Relaxed crystal structures

Ti2Ge3Si (Amm2), relaxed in r2SCAN:
{"group": "Amm2", "cell": {"a": 3.639, "b": 3.611, "c": 14.251}, "sites": [["Ti", "2a", 0, 0, 0], ["Ti", "2b", 0.5, 0, 0.2155], ["Si", "2a", 0, 0, 0.3579], ["Ge", "2a", 0, 0, 0.6697], ["Ge", "2b", 0.5, 0, 0.5455], ["Ge", "2b", 0.5, 0, 0.8576]]}

TiWCu (P4/nmm), relaxed in PBEsol:
{"group": "P4/nmm", "origin": 2, "cell": {"a": 3.128, "c": 8.776}, "sites": [["Ti", "2c", 0.25, 0.25, 0.231], ["W", "2c", 0.25, 0.25, 0.5872], ["Cu", "2c", 0.25, 0.25, 0.928]]}

Ti3Pt2Zn (Pmma), relaxed in r2SCAN:
{"group": "Pmma", "cell": {"a": 13.623, "b": 2.83, "c": 4.783}, "sites": [["Ti", "2e", 0.25, 0, 0.0246], ["Ti", "4i", 0.08, 0, 0.6688], ["Pt", "4j", 0.0882, 0.5, 0.167], ["Zn", "2f", 0.25, 0.5, 0.5196]]}

Ti3Pt2Zn (P-3m1), relaxed in r2SCAN:
{"group": "P-3m1", "cell": {"a": 4.44, "c": 5.502}, "sites": [["Zn", "1a", 0, 0, 0], ["Ti", "1b", 0, 0, 0.5], ["Ti", "2d", "1/3", "2/3", 0.2758], ["Pt", "2d", "1/3", "2/3", 0.7683]]}

TiPt (P-3m1), relaxed in r2SCAN:
{"group": "P-3m1", "cell": {"a": 4.462, "c": 5.447}, "sites": [["Pt", "1a", 0, 0, 0], ["Ti", "1b", 0, 0, 0.5], ["Ti", "2d", "1/3", "2/3", 0.2483], ["Pt", "2d", "1/3", "2/3", 0.7527]]}
